Relaxed structures from a DFT study of the reaction GaCl3(g) + H* → GaCl2* + HCl(g) (exchange with a surface group; the two bonds swap partners) at a surface Ge atom on H-covered Ge(001)-2×1

They can include metastable forms and reference structures, such as a clean host or a free molecule. Learned potentials proposed many of the starting structures, and made any amorphous part.

A slab (Cl3GaGe112H48), relaxed in r2SCAN+rVV10 with the first 64 atoms held:
164
Lattice="16.001 0 0 0 16.001 0 0 0 27.5" pbc="T T F"
H 2 0.829 6
H 6 0.829 6
H 10.001 0.829 6
H 14.001 0.829 6
H 2 3.171 6
H 6 3.171 6
H 10.001 3.171 6
H 14.001 3.171 6
H 2 4.829 6
H 6 4.829 6
H 10.001 4.829 6
H 14.001 4.829 6
H 2 7.171 6
H 6 7.171 6
H 10.001 7.171 6
H 14.001 7.171 6
H 2 8.83 6
H 6 8.83 6
H 10.001 8.83 6
H 14.001 8.83 6
H 2 11.172 6
H 6 11.172 6
H 10.001 11.172 6
H 14.001 11.172 6
H 2 12.83 6
H 6 12.83 6
H 10.001 12.83 6
H 14.001 12.83 6
H 2 15.172 6
H 6 15.172 6
H 10.001 15.172 6
H 14.001 15.172 6
Ge 2 2 7
Ge 6 2 7
Ge 10.001 2 7
Ge 14.001 2 7
Ge 2 6 7
Ge 6 6 7
Ge 10.001 6 7
Ge 14.001 6 7
Ge 2 10.001 7
Ge 6 10.001 7
Ge 10.001 10.001 7
Ge 14.001 10.001 7
Ge 2 14.001 7
Ge 6 14.001 7
Ge 10.001 14.001 7
Ge 14.001 14.001 7
Ge 0 2 8.414
Ge 4 2 8.414
Ge 8.001 2 8.414
Ge 12.001 2 8.414
Ge 0 6 8.414
Ge 4 6 8.414
Ge 8.001 6 8.414
Ge 12.001 6 8.414
Ge 0 10.001 8.414
Ge 4 10.001 8.414
Ge 8.001 10.001 8.414
Ge 12.001 10.001 8.414
Ge 0 14.001 8.414
Ge 4 14.001 8.414
Ge 8.001 14.001 8.414
Ge 12.001 14.001 8.414
Ge 4.033 0 9.824
Ge 7.968 0 9.824
Ge 12.033 0 9.822
Ge 15.973 0 9.821
Ge 4.03 4 9.823
Ge 7.964 4.002 9.825
Ge 12.032 3.999 9.819
Ge 15.974 3.999 9.82
Ge 4.03 8 9.826
Ge 7.965 8.001 9.826
Ge 12.032 8 9.822
Ge 15.974 8.001 9.822
Ge 4.03 12.001 9.823
Ge 7.964 12 9.825
Ge 12.032 12.001 9.819
Ge 15.974 12.002 9.82
Ge 10.001 0 11.148
Ge 9.999 3.995 11.145
Ge 9.999 12.005 11.146
Ge 2.001 0 11.15
Ge 2.001 4.001 11.151
Ge 2.001 8.001 11.156
Ge 9.999 8 11.151
Ge 2.001 11.999 11.152
Ge 6 0 11.327
Ge 14.003 -0.001 11.315
Ge 5.995 4.002 11.328
Ge 14.002 3.993 11.309
Ge 5.998 8 11.331
Ge 14.002 8 11.314
Ge 5.995 12 11.327
Ge 14.002 12.007 11.309
Ge 2.001 2 12.513
Ge 10.002 1.999 12.513
Ge 2.005 5.999 12.518
Ge 10.001 5.995 12.512
Ge 2.005 10.002 12.519
Ge 10.001 10.004 12.512
Ge 2.001 14 12.513
Ge 10.001 14.002 12.513
Ge 5.996 2.002 12.792
Ge 14.005 1.997 12.776
Ge 5.975 6.001 12.8
Ge 14.01 5.991 12.762
Ge 5.975 10 12.797
Ge 14.01 10.009 12.762
Ge 5.997 14 12.792
Ge 14.005 14.003 12.777
Ge 0.117 1.999 14.07
Ge 3.876 2.003 14.08
Ge 8.122 1.999 14.075
Ge 11.89 1.995 14.066
Ge 8.105 5.949 14.073
Ge 0.11 5.994 14.06
Ge 3.865 6.006 14.107
Ge 11.901 5.977 14.053
Ge 0.111 10.007 14.061
Ge 3.866 9.994 14.107
Ge 11.901 10.023 14.053
Ge 8.104 10.051 14.073
Ge 0.117 14.001 14.07
Ge 3.876 13.997 14.08
Ge 8.122 14.003 14.075
Ge 11.889 14.005 14.065
Ge 8.842 8 15.178
Ge 0.748 0 15.332
Ge 3.244 -0.001 15.337
Ge 8.759 0 15.336
Ge 11.254 -0.001 15.332
Ge 0.741 3.999 15.331
Ge 11.267 3.992 15.334
Ge 0.713 8 15.314
Ge 11.331 8 15.3
Ge 0.742 12.001 15.333
Ge 11.266 12.009 15.334
Ge 3.235 3.996 15.35
Ge 8.776 3.979 15.359
Ge 3.198 8 15.358
Ge 3.237 12.004 15.351
Ge 8.775 12.021 15.357
H 0.158 8 16.749
H 0.207 -0.001 16.772
H 3.777 0 16.779
H 8.224 -0.001 16.778
H 11.794 0 16.772
H 0.19 4 16.767
H 3.756 3.98 16.794
H 8.247 3.982 16.798
H 11.815 4.003 16.771
H 3.654 8.002 16.817
H 8.43 8.001 16.756
H 11.767 7.999 16.773
H 0.191 11.999 16.769
H 3.76 12.02 16.794
H 8.246 12.016 16.796
H 11.812 12 16.771
Cl 6.021 6.175 17.24
Cl 6.031 9.811 17.294
Ga 7.028 7.982 17.829
Cl 8.054 7.946 19.694

A slab (Cl3GaGe112H48), relaxed in r2SCAN+rVV10 with the first 64 atoms held:
164
Lattice="16.001 0 0 0 16.001 0 0 0 27.5" pbc="T T F"
H 2 0.829 6
H 6 0.829 6
H 10.001 0.829 6
H 14.001 0.829 6
H 2 3.171 6
H 6 3.171 6
H 10.001 3.171 6
H 14.001 3.171 6
H 2 4.829 6
H 6 4.829 6
H 10.001 4.829 6
H 14.001 4.829 6
H 2 7.171 6
H 6 7.171 6
H 10.001 7.171 6
H 14.001 7.171 6
H 2 8.83 6
H 6 8.83 6
H 10.001 8.83 6
H 14.001 8.83 6
H 2 11.172 6
H 6 11.172 6
H 10.001 11.172 6
H 14.001 11.172 6
H 2 12.83 6
H 6 12.83 6
H 10.001 12.83 6
H 14.001 12.83 6
H 2 15.172 6
H 6 15.172 6
H 10.001 15.172 6
H 14.001 15.172 6
Ge 2 2 7
Ge 6 2 7
Ge 10.001 2 7
Ge 14.001 2 7
Ge 2 6 7
Ge 6 6 7
Ge 10.001 6 7
Ge 14.001 6 7
Ge 2 10.001 7
Ge 6 10.001 7
Ge 10.001 10.001 7
Ge 14.001 10.001 7
Ge 2 14.001 7
Ge 6 14.001 7
Ge 10.001 14.001 7
Ge 14.001 14.001 7
Ge 0 2 8.414
Ge 4 2 8.414
Ge 8.001 2 8.414
Ge 12.001 2 8.414
Ge 0 6 8.414
Ge 4 6 8.414
Ge 8.001 6 8.414
Ge 12.001 6 8.414
Ge 0 10.001 8.414
Ge 4 10.001 8.414
Ge 8.001 10.001 8.414
Ge 12.001 10.001 8.414
Ge 0 14.001 8.414
Ge 4 14.001 8.414
Ge 8.001 14.001 8.414
Ge 12.001 14.001 8.414
Ge 4.031 0 9.822
Ge 7.969 0 9.823
Ge 12.035 0.001 9.821
Ge 15.971 0 9.822
Ge 4.026 3.999 9.82
Ge 7.966 4 9.821
Ge 12.036 3.999 9.819
Ge 15.971 3.999 9.82
Ge 4.029 8.002 9.824
Ge 7.968 8.002 9.825
Ge 12.033 8.002 9.824
Ge 15.971 8.002 9.824
Ge 4.029 12 9.823
Ge 7.967 11.999 9.825
Ge 12.033 11.999 9.823
Ge 15.972 12 9.824
Ge 10.003 0.002 11.145
Ge 10.002 3.992 11.14
Ge 1.998 3.999 11.15
Ge 2 8.003 11.155
Ge 10 8.009 11.153
Ge 2.001 11.997 11.155
Ge 10.001 12.002 11.15
Ge 2 15.999 11.15
Ge 5.999 -0.001 11.32
Ge 14.002 -0.001 11.319
Ge 5.993 3.994 11.315
Ge 14.003 3.996 11.316
Ge 5.999 8.007 11.323
Ge 14.001 8.003 11.322
Ge 5.996 12.001 11.324
Ge 14.002 12.002 11.321
Ge 1.999 1.998 12.513
Ge 10.001 2 12.513
Ge 1.997 5.999 12.512
Ge 10.014 5.995 12.497
Ge 2.006 10 12.525
Ge 10 10.006 12.529
Ge 2.001 13.999 12.514
Ge 10.007 14.005 12.507
Ge 5.996 1.999 12.785
Ge 14.002 1.999 12.782
Ge 5.974 5.997 12.769
Ge 14.008 5.995 12.774
Ge 5.982 10.004 12.796
Ge 14.004 10.004 12.786
Ge 5.997 14.002 12.784
Ge 14.003 14.002 12.782
Ge 8.104 5.948 14.028
Ge 0.118 1.998 14.073
Ge 3.878 1.998 14.075
Ge 8.117 1.997 14.072
Ge 11.883 1.997 14.071
Ge 0.116 5.997 14.071
Ge 3.871 6.001 14.08
Ge 11.892 5.987 14.063
Ge 0.118 10.001 14.076
Ge 3.876 9.996 14.105
Ge 11.89 10.019 14.085
Ge 8.099 10.056 14.089
Ge 0.118 13.999 14.072
Ge 3.88 13.996 14.078
Ge 8.123 14.006 14.056
Ge 11.885 14.001 14.07
Ge 8.808 7.984 15.179
Ge 0.749 3.998 15.334
Ge 3.245 3.997 15.338
Ge 8.759 3.991 15.341
Ge 11.253 3.997 15.336
Ge 0.743 7.996 15.334
Ge 11.299 7.993 15.329
Ge 0.748 12.002 15.338
Ge 0.751 15.999 15.334
Ge 3.247 15.998 15.336
Ge 8.753 15.998 15.33
Ge 11.247 15.999 15.332
Ge 3.237 7.991 15.355
Ge 3.244 12.004 15.352
Ge 8.762 12.041 15.362
Ge 11.252 12.015 15.354
H 8.229 7.824 16.689
H 0.212 -0.001 16.775
H 3.783 0.001 16.777
H 11.783 0 16.774
H 0.209 3.998 16.773
H 3.781 3.999 16.778
H 8.205 4.025 16.773
H 11.787 4.008 16.777
H 0.195 7.991 16.771
H 3.751 7.964 16.799
H 11.744 7.969 16.796
H 0.202 12.004 16.775
H 3.769 12.021 16.795
H 11.802 12.024 16.788
H 8.203 12.092 16.783
H 8.212 15.992 16.769
Cl 6.098 9.921 17.362
Ga 7.78 8.803 18.102
Cl 9.579 9.921 18.437
Cl 7.344 7.198 19.434

A slab (Cl2GaGe112H47), relaxed in r2SCAN+rVV10 with the first 64 atoms held:
162
Lattice="16.001 0 0 0 16.001 0 0 0 27.5" pbc="T T F"
H 2 0.829 6
H 6 0.829 6
H 10.001 0.829 6
H 14.001 0.829 6
H 2 3.171 6
H 6 3.171 6
H 10.001 3.171 6
H 14.001 3.171 6
H 2 4.829 6
H 6 4.829 6
H 10.001 4.829 6
H 14.001 4.829 6
H 2 7.171 6
H 6 7.171 6
H 10.001 7.171 6
H 14.001 7.171 6
H 2 8.83 6
H 6 8.83 6
H 10.001 8.83 6
H 14.001 8.83 6
H 2 11.172 6
H 6 11.172 6
H 10.001 11.172 6
H 14.001 11.172 6
H 2 12.83 6
H 6 12.83 6
H 10.001 12.83 6
H 14.001 12.83 6
H 2 15.172 6
H 6 15.172 6
H 10.001 15.172 6
H 14.001 15.172 6
Ge 2 2 7
Ge 6 2 7
Ge 10.001 2 7
Ge 14.001 2 7
Ge 2 6 7
Ge 6 6 7
Ge 10.001 6 7
Ge 14.001 6 7
Ge 2 10.001 7
Ge 6 10.001 7
Ge 10.001 10.001 7
Ge 14.001 10.001 7
Ge 2 14.001 7
Ge 6 14.001 7
Ge 10.001 14.001 7
Ge 14.001 14.001 7
Ge 0 2 8.414
Ge 4 2 8.414
Ge 8.001 2 8.414
Ge 12.001 2 8.414
Ge 0 6 8.414
Ge 4 6 8.414
Ge 8.001 6 8.414
Ge 12.001 6 8.414
Ge 0 10.001 8.414
Ge 4 10.001 8.414
Ge 8.001 10.001 8.414
Ge 12.001 10.001 8.414
Ge 0 14.001 8.414
Ge 4 14.001 8.414
Ge 8.001 14.001 8.414
Ge 12.001 14.001 8.414
Ge 4.031 0 9.823
Ge 7.968 0 9.823
Ge 12.032 0 9.823
Ge 15.97 0 9.823
Ge 4.03 4 9.822
Ge 7.968 4 9.823
Ge 12.036 3.999 9.82
Ge 15.972 4.001 9.824
Ge 4.029 8.001 9.822
Ge 7.968 8.001 9.822
Ge 12.034 8.001 9.821
Ge 15.971 8 9.823
Ge 4.03 12.001 9.822
Ge 7.968 12.001 9.822
Ge 12.034 12.001 9.821
Ge 15.97 12.001 9.822
Ge 10 -0.001 11.15
Ge 10.004 3.992 11.141
Ge 10.001 7.999 11.146
Ge 2 12.002 11.15
Ge 10.001 12.006 11.145
Ge 2 0.002 11.15
Ge 2.002 4.003 11.153
Ge 2 7.999 11.153
Ge 6 0 11.321
Ge 14.001 0 11.322
Ge 5.997 3.998 11.32
Ge 14.002 3.999 11.32
Ge 5.998 7.998 11.319
Ge 14.001 8 11.32
Ge 5.998 12.003 11.32
Ge 14.001 12.004 11.32
Ge 2.001 2.002 12.514
Ge 10.001 1.999 12.512
Ge 2.007 6.001 12.52
Ge 10.008 5.993 12.499
Ge 1.998 10.002 12.511
Ge 10.009 10.003 12.504
Ge 1.999 14.002 12.513
Ge 10 14.001 12.515
Ge 5.998 2 12.785
Ge 14.002 2 12.784
Ge 5.987 5.999 12.781
Ge 14.005 6 12.782
Ge 5.988 9.999 12.779
Ge 14.004 10.003 12.78
Ge 5.998 14.002 12.785
Ge 14.001 14.002 12.785
Ge 8.116 5.979 14.042
Ge 0.119 2.003 14.074
Ge 3.881 2.004 14.077
Ge 8.118 1.999 14.071
Ge 11.883 1.999 14.071
Ge 0.12 6 14.074
Ge 3.883 6.004 14.093
Ge 11.883 5.991 14.067
Ge 0.117 10.003 14.072
Ge 3.876 10.001 14.076
Ge 8.116 10.02 14.052
Ge 11.884 10.013 14.071
Ge 0.118 14.003 14.073
Ge 3.88 14.002 14.073
Ge 8.117 14.001 14.073
Ge 11.882 14.001 14.075
Ge 0.752 0.002 15.334
Ge 3.248 0.002 15.335
Ge 8.751 0.001 15.335
Ge 11.247 0.001 15.335
Ge 0.754 4.001 15.338
Ge 3.251 4.001 15.347
Ge 8.75 3.999 15.334
Ge 11.244 3.997 15.333
Ge 0.746 8.003 15.332
Ge 3.24 8.007 15.346
Ge 8.764 7.99 15.277
Ge 11.265 8.002 15.324
Ge 0.751 12.002 15.334
Ge 3.247 12.003 15.335
Ge 8.749 12.004 15.342
Ge 11.244 12.004 15.341
H 0.215 0 16.775
H 3.783 0 16.777
H 8.215 0.001 16.776
H 11.783 0.003 16.776
H 0.21 4 16.776
H 3.783 3.994 16.789
H 8.213 4.014 16.773
H 11.781 4.006 16.775
H 0.204 8.004 16.771
H 3.758 8.026 16.791
H 11.76 8.001 16.781
H 0.214 12 16.775
H 3.783 12.002 16.776
H 8.203 11.988 16.778
H 11.783 11.997 16.781
Ga 7.748 7.908 17.441
Cl 6.22 6.441 17.835
Cl 8.106 9.225 19.088
